Relaxed point defects in FeGa3 (P42/mnm)

Each is one defect in a periodic cell, named by the atoms that it adds and removes. Nearby atoms may have rearranged, and its site needn't be the most stable one. Unless it was free, the lattice is the bulk crystal's, which may come from another functional.

One interstitial H atom (Fe8Ga24H, net moment 0.9 μB), relaxed in r2SCAN with the lattice free:
33
Lattice="-6.1629 -6.165 0 6.1866 -0.0236 -6.557 12.4204 -12.4244 -13.1141" pbc="T T T"
Ga 11.443 -17.672 -18.115
Fe 10.269 -16.501 -16.41
Ga 12.396 -15.554 -16.417
Ga 15.433 -12.43 -16.357
Ga 10.305 -14.5 -15.02
Ga 8.369 -16.431 -14.802
Ga 11.419 -11.482 -14.658
Fe 7.174 -17.635 -13.108
H 10.208 -14.548 -13.108
Fe 11.323 -13.48 -13.108
Ga 9.279 -12.302 -13.108
Ga 12.362 -9.342 -13.108
Ga 7.158 -13.386 -11.563
Ga 5.214 -11.445 -11.559
Ga 8.29 -10.3 -11.352
Ga 10.216 -8.377 -11.409
Fe 8.286 -8.349 -9.852
Ga 9.223 -6.218 -9.858
Fe 4.059 -10.288 -9.806
Ga 6.186 -9.341 -9.8
Ga 2.103 -10.276 -8.306
Ga 4.029 -8.354 -8.25
Ga 7.135 -7.198 -8.096
Ga 5.191 -5.256 -8.1
Fe 0.96 -11.423 -6.551
Ga 0.099 -9.293 -6.55
Fe 5.194 -7.19 -6.551
Ga 3.063 -6.217 -6.551
Ga 0.925 -7.154 -5.001
Ga 2.136 -4.031 -4.857
Ga 4.07 -2.098 -4.639
Fe 2.076 -2.137 -3.25
Ga 0.9 -0.965 -1.544

One interstitial O atom (Fe16Ga48O), relaxed in r2SCAN with the lattice free:
65
Lattice="-6.1989 -6.1989 -6.4966 -6.194 -6.194 6.4872 -6.2164 6.2213 6.4919" pbc="T T T"
Ga -7.143 -5.228 -4.974
Ga -9.281 -6.201 -3.254
Fe -8.302 -4.087 -3.26
Ga -6.192 -3.092 -3.238
Ga -10.249 -4.057 -1.725
Ga -8.326 -2.137 -1.72
Ga -7.156 -5.238 -1.534
Ga -12.336 -9.265 0.038
Ga -9.293 -6.2 -0.01
Fe -11.414 -5.221 -0.006
Ga -12.348 -3.079 0
Ga -6.203 -3.091 -0.004
Fe -7.18 -0.954 -0.008
Ga -11.432 -7.13 1.543
Ga -13.356 -5.205 1.511
Ga -7.168 -5.223 1.546
Ga -11.442 -0.924 1.518
Ga -5.225 -0.943 1.516
Ga -7.15 0.981 1.547
Ga -10.267 -4.026 1.699
Ga -8.367 -2.107 1.692
Fe -10.27 -8.305 3.247
Ga -9.29 -6.173 3.207
Fe -14.531 -4.049 3.225
Fe -8.356 -4.015 3.233
Ga -12.415 -3.063 3.238
Ga -6.215 -3.044 3.189
Fe -10.301 -2.084 3.232
Fe -4.069 -2.118 3.23
Ga -9.306 0.027 3.254
Fe -8.325 2.143 3.252
Ga -16.477 -4.042 4.741
Ga -10.271 -4.03 4.767
Ga -14.553 -2.118 4.777
Ga -8.351 -2.108 4.771
Ga -10.303 2.132 4.758
Ga -8.41 4.025 4.805
Ga -13.367 -5.212 4.942
Ga -7.118 -5.09 4.936
Ga -5.232 -0.955 4.947
Ga -11.427 -7.132 4.952
Ga -11.452 -0.937 4.958
Ga -7.152 0.986 4.957
Ga -15.479 -6.117 6.53
Ga -9.293 -6.129 6.491
Fe -17.617 -5.181 6.485
Fe -11.435 -5.195 6.486
Ga -12.414 -3.074 6.482
Fe -7.168 -0.961 6.484
Fe -13.385 -0.95 6.501
Ga -9.305 0.016 6.488
Fe -11.441 0.994 6.504
Fe -7.182 5.253 6.49
Ga -11.437 -0.949 8.038
Ga -16.45 -4.014 8.203
Ga -10.24 -4.048 8.191
Ga -14.539 -2.104 8.224
Ga -8.321 -2.148 8.184
Ga -10.272 2.163 8.2
Ga -8.349 4.086 8.188
Ga -12.387 -3.072 9.699
Fe -10.229 -2.137 9.725
Ga -9.258 0.003 9.681
O -13.206 -0.771 10.913
Ga -11.304 -0.899 11.428

One interstitial C atom (CFe16Ga48), relaxed in r2SCAN with the lattice free:
65
Lattice="-6.1407 -6.1407 -6.5645 -6.1407 -6.1408 6.5644 -6.2059 6.2059 6.5645" pbc="T T T"
Ga -7.078 -5.162 -5.02
Ga -9.215 -6.124 -3.277
Fe -8.263 -4.007 -3.285
Ga -8.272 -2.027 -1.751
Ga -10.178 -3.992 -1.73
Ga -4.037 -4.024 -1.7
Ga -2.106 -2.092 -1.7
Ga -7.108 -5.192 -1.55
Ga -12.245 -9.179 -0.003
Ga -9.232 -6.166 -0.003
Fe -11.326 -5.143 -0.003
Ga -6.156 -3.065 -0.003
Ga -12.29 -3.001 -0.003
Fe -7.073 -0.9 -0.003
Ga -7.108 -5.192 1.545
Ga -13.279 -5.132 1.487
Ga -11.322 -0.865 1.525
Ga -11.35 -7.061 1.573
Ga -5.167 -0.963 1.577
Ga -10.178 -3.992 1.725
Ga -4.037 -4.024 1.694
Ga -2.106 -2.092 1.694
Ga -8.272 -2.027 1.746
Ga -6.989 0.86 1.951
Fe -14.452 -3.959 3.172
Ga -12.341 -2.964 3.218
Ga -12.287 -9.196 3.271
Fe -10.168 -8.243 3.291
Ga -9.215 -6.124 3.271
Fe -8.263 -4.007 3.279
Ga -6.146 -3.055 3.288
Fe -10.212 -2.058 3.279
Fe -4.027 -2.102 3.267
Ga -9.306 0.071 3.34
Fe -8.312 2.182 3.387
Ga -13.13 -5.281 4.608
Ga -10.243 -3.998 4.813
Ga -16.357 -3.948 4.785
Ga -14.463 -2.054 4.785
Ga -8.278 -2.092 4.834
Ga -11.308 -7.103 4.981
Ga -7.078 -5.162 5.014
Ga -11.405 -0.949 5.033
Ga -5.209 -0.92 4.986
Ga -7.138 1.009 5.072
Ga -9.205 -6.114 6.562
Ga -15.287 -5.858 6.562
Fe -11.37 -5.197 6.562
Fe -17.467 -5.078 6.562
C -13.388 -5.023 6.562
Ga -12.553 -3.124 6.562
Fe -13.333 -0.944 6.562
Fe -7.127 -0.945 6.562
Ga -9.269 0.02 6.562
Fe -11.403 1.003 6.562
Fe -7.132 5.274 6.562
Ga -11.405 -0.949 8.09
Ga -10.243 -3.998 8.31
Ga -16.357 -3.948 8.338
Ga -14.463 -2.054 8.338
Ga -8.278 -2.092 8.289
Fe -10.212 -2.058 9.844
Ga -9.306 0.071 9.783
Ga -12.341 -2.964 9.905
Ga -11.322 -0.865 11.598

One interstitial N atom (Fe16Ga48N, net moment 1 μB), relaxed in r2SCAN with the lattice free:
65
Lattice="-6.191 -6.1902 -6.5401 -6.191 -6.1902 6.54 -6.2103 6.2095 6.5401" pbc="T T T"
Ga -7.169 -5.238 -5.001
Fe -8.333 -4.065 -3.283
Ga -8.439 -8.37 -1.817
Ga -10.303 -4.038 -1.757
Ga -4.076 -4.065 -1.715
Ga -8.355 -2.128 -1.726
Ga -7.137 -5.201 -1.606
Fe -11.433 -11.424 -0.003
Fe -7.147 -7.062 -0.003
Ga -9.274 -5.978 -0.003
Fe -11.436 -5.202 -0.003
Fe -5.25 -5.236 -0.003
Ga -6.223 -3.095 -0.003
Fe -7.199 -0.961 -0.003
Fe -0.988 -0.983 -0.003
Ga -3.106 -0.012 -0.003
Ga -11.419 -7.152 1.525
Ga -13.363 -5.226 1.531
Ga -11.451 -0.952 1.539
Ga -5.248 -0.963 1.532
Ga -7.137 -5.201 1.6
Ga -7.184 0.968 1.552
Ga -4.076 -4.065 1.709
Ga -8.355 -2.128 1.72
Ga -8.439 -8.37 1.812
Ga -10.303 -4.038 1.752
Fe -14.541 -4.075 3.22
Ga -12.412 -9.263 3.257
Fe -10.296 -8.318 3.28
Ga -9.3 -6.199 3.26
Fe -8.333 -4.065 3.277
Ga -12.432 -3.067 3.3
Ga -6.221 -3.073 3.278
Fe -10.283 -2.12 3.26
Fe -4.105 -2.128 3.254
Ga -9.306 -0.002 3.274
Ga -3.109 -0.009 3.275
Fe -8.35 2.115 3.314
Ga -16.492 -4.076 4.791
Ga -10.254 -4.073 4.805
Ga -8.348 -2.134 4.816
Ga -8.364 4.05 4.841
Ga -11.439 -7.153 5.002
Ga -13.375 -5.222 4.983
Ga -7.169 -5.238 4.995
Ga -11.424 -0.974 4.991
Ga -5.228 -0.961 5.009
Ga -7.172 0.965 5.003
Ga -15.511 -6.165 6.537
Fe -11.406 -5.231 6.537
Ga -12.324 -3.107 6.537
Ga -6.2 -3.106 6.537
N -14.228 -2.592 6.537
Fe -7.18 -0.979 6.537
Ga -9.315 0 6.537
Ga -6.218 3.109 6.537
Ga -11.424 -0.974 8.083
Ga -8.364 4.05 8.234
Ga -16.492 -4.076 8.283
Ga -10.254 -4.073 8.27
Ga -8.348 -2.134 8.259
Ga -12.432 -3.067 9.774
Fe -10.283 -2.12 9.814
Ga -9.306 -0.002 9.801
Ga -11.451 -0.952 11.535

One interstitial B atom (BFe16Ga48, net moment 1 μB), relaxed in r2SCAN with the lattice free:
65
Lattice="6.2116 6.2116 6.5536 -6.1588 6.1588 -6.5535 -6.1587 6.1587 6.5536" pbc="T T T"
Ga -5.203 5.207 -5.037
Ga -7.108 7.112 -5.037
Fe -4.068 4.07 -3.28
Ga -3.268 6.246 -3.28
Fe -8.246 8.247 -3.28
B -4.106 8.209 -3.28
Ga -6.069 9.047 -3.28
Ga -2.134 4.091 -1.756
Ga -8.224 10.182 -1.756
Ga -2.026 10.289 -1.736
Ga -5.203 5.207 -1.522
Ga -7.108 7.112 -1.522
Ga -3.812 8.503 -1.23
Ga -0.048 3.078 -0.048
Fe -0.946 5.21 -0.003
Ga -3.078 6.108 0.042
Ga -6.207 9.237 0.042
Ga 0.047 9.281 0.013
Fe -7.105 11.369 -0.003
Fe -0.909 11.407 -0.002
Ga -9.237 12.267 -0.048
Ga -3.034 12.362 0.013
Fe -5.188 7.127 0.093
Ga 0.989 5.194 1.536
Ga -0.925 7.147 1.544
Ga -5.168 11.39 1.544
Ga -7.121 13.304 1.536
Ga -2.098 10.218 1.704
Ga -2.066 4.023 1.75
Ga -4.015 8.3 1.783
Ga -8.292 10.249 1.75
Fe -4.019 4.027 3.274
Fe 2.171 4.045 3.274
Ga -3.045 6.165 3.274
Fe -8.288 8.296 3.274
Fe -2.066 8.297 3.274
Ga -6.15 9.27 3.274
Ga 0.029 9.309 3.274
Fe -4.018 10.249 3.274
Ga -3.006 12.344 3.274
Fe -8.27 14.487 3.274
Ga -4.015 8.3 4.765
Ga 2.166 8.337 4.821
Ga -2.098 10.218 4.844
Ga -3.978 14.481 4.821
Ga 0.989 5.194 5.012
Ga -0.925 7.147 5.004
Ga -5.168 11.39 5.004
Ga -7.121 13.304 5.012
Fe -5.188 7.127 6.455
Ga 0.047 9.281 6.535
Ga -3.034 12.362 6.535
Fe 1.004 7.16 6.551
Fe -0.909 11.406 6.55
Fe -5.155 13.319 6.551
Ga -3.812 8.503 7.778
Ga 1.019 11.398 8.128
Ga -0.917 13.334 8.128
Ga 2.18 8.322 8.281
Ga -2.026 10.289 8.284
Ga -3.993 14.496 8.281
Ga 0.052 9.284 9.828
Ga -3.031 12.367 9.828
Ga 1.019 11.398 11.527
Ga -0.917 13.334 11.527
